Relaxed structures: In0.5625Al0.1875Ga0.25As0.625P0.375/In0.625Ga0.375As on InP(110)

Each layer is strained to the substrate's lattice, and an alloy is one quasirandom cell.

Bulk In0.5625Al0.1875Ga0.25As0.625P0.375, strained in its (110) plane (3 Al, 10 As, 4 Ga, 9 In and 6 P atoms), relaxed in r2SCAN+rVV10:
32
Lattice="8.3226 0 0 0 11.77 0 0 0 8.1638" pbc="T T T"
As 2.166 4.551 1.02
Al 4.195 5.928 1.042
P 6.136 10.205 1.037
In 8.288 11.671 1.029
As 6.143 4.437 1.122
In 8.279 5.965 1.095
P 2.187 10.319 1.148
Al 4.2 11.656 1.11
P 4.281 1.418 2.951
In 2.176 2.905 3.042
Ga 6.149 2.916 3.031
As 4.168 7.401 3.049
P 8.32 7.594 3.035
Ga 2.077 8.828 3.009
Ga 6.248 8.839 3.05
As 8.21 1.564 3.055
As 6.142 4.41 4.992
In 8.288 5.982 5.015
As 2.08 10.24 4.998
In 4.238 11.698 5.02
As 2.173 4.525 5.095
Ga 4.193 5.933 5.068
P 6.232 10.118 5.099
In 8.237 11.711 5.105
As 4.292 7.294 7.147
P 8.317 1.436 7.157
In 2.086 2.905 7.156
In 6.233 2.907 7.161
As 8.213 7.494 7.156
In 2.149 8.839 7.21
Al 6.192 8.874 7.163
As 4.164 1.294 7.253

A superlattice of the two layers (6 Al, 52 As, 20 Ga, 38 In and 12 P atoms), relaxed in r2SCAN:
128
Lattice="8.3226 0 0 0 11.77 0 0 0 33.1564" pbc="T T T"
As 2.178 4.579 0.998
Al 4.174 5.982 1.01
In 8.291 6 0.986
P 2.19 10.223 1.009
P 6.141 10.191 1.041
Al 4.189 11.624 1.02
In 8.31 11.61 1.014
As 6.128 4.496 1.085
P 4.269 1.401 2.864
Ga 2.072 8.813 2.94
As 8.207 1.55 3.006
In 2.167 2.896 2.989
Ga 6.139 2.914 2.958
As 4.168 7.407 3.032
P 8.314 7.582 2.973
Ga 6.249 8.835 3.037
As 6.138 4.39 4.937
As 2.075 10.244 4.918
As 2.172 4.508 5.049
Ga 4.192 5.916 5.027
In 8.286 5.961 4.951
In 4.236 11.7 4.954
P 6.232 10.123 5.068
In 8.236 11.718 5.072
P 8.315 1.435 7.125
In 2.085 2.899 7.116
In 6.231 2.902 7.111
As 4.29 7.283 7.104
As 8.211 7.478 7.093
In 2.146 8.827 7.13
Al 6.192 8.863 7.114
As 4.163 1.288 7.191
As 2.167 4.538 9.15
P 6.136 10.2 9.138
As 6.14 4.429 9.236
Al 4.19 5.923 9.169
In 8.279 5.954 9.205
P 2.186 10.307 9.236
Al 4.198 11.642 9.206
In 8.29 11.663 9.153
P 4.277 1.39 11.055
Ga 6.14 2.892 11.135
P 8.319 7.594 11.142
Ga 2.074 8.829 11.106
Ga 6.249 8.835 11.141
As 8.207 1.542 11.191
In 2.173 2.882 11.169
As 4.166 7.401 11.172
As 6.144 4.419 13.069
In 8.287 5.967 13.112
As 2.076 10.224 13.11
In 4.239 11.678 13.138
As 2.169 4.533 13.2
Ga 4.192 5.923 13.189
P 6.236 10.093 13.195
In 8.236 11.7 13.256
Al 6.213 8.79 15.209
As 4.165 1.412 15.273
P 8.31 1.484 15.275
In 2.067 2.951 15.277
In 6.247 2.967 15.252
As 4.281 7.249 15.297
As 8.209 7.391 15.309
In 2.12 8.747 15.269
In 8.295 0.023 17.345
As 6.242 10.174 17.256
As 6.149 4.421 17.42
As 2.18 4.465 17.403
Ga 4.189 5.871 17.378
As 2.067 10.25 17.413
In 8.305 5.896 17.458
In 4.179 11.749 17.457
As 0 1.473 19.522
As 4.165 7.186 19.487
In 6.205 8.802 19.509
In 2.121 2.999 19.578
In 6.208 2.991 19.611
In 2.122 8.796 19.58
As 4.166 1.361 19.698
As 0 7.309 19.654
As 2.081 4.626 21.643
Ga 4.163 5.967 21.645
In 0.003 11.716 21.648
As 6.244 4.63 21.659
Ga 0.001 5.978 21.689
As 6.139 10.256 21.71
Ga 4.165 11.709 21.706
As 2.189 10.261 21.756
As 0.003 7.471 23.649
As 4.165 1.402 23.659
As 0.002 1.525 23.714
In 2.125 3.012 23.69
In 6.203 3.013 23.704
As 4.165 7.36 23.727
Ga 2.121 8.79 23.726
Ga 6.208 8.791 23.7
As 2.192 4.504 25.822
As 6.136 4.5 25.838
In 0 5.946 25.807
Ga 4.166 5.938 25.795
As 2.082 10.159 25.767
As 6.244 10.156 25.752
In 0.001 11.73 25.788
In 4.165 11.727 25.847
As 0.003 1.487 27.915
As 4.166 7.191 27.929
In 2.12 3.019 27.979
In 6.208 3.018 28.001
In 2.117 8.784 28.001
In 6.209 8.791 27.999
As 4.164 1.373 28.085
As 0 7.288 28.054
In 0.004 11.744 30.042
As 2.086 4.607 30.072
As 6.241 4.605 30.1
Ga 0.001 5.981 30.106
Ga 4.165 5.963 30.068
Ga 4.162 11.732 30.104
As 2.187 10.286 30.15
As 6.141 10.291 30.159
As 8.321 7.553 32.024
As 0.007 1.488 32.143
In 2.144 2.967 32.109
In 6.187 2.957 32.137
As 4.169 7.398 32.116
As 4.163 1.288 32.156
Ga 2.141 8.873 32.174
Ga 6.188 8.866 32.18
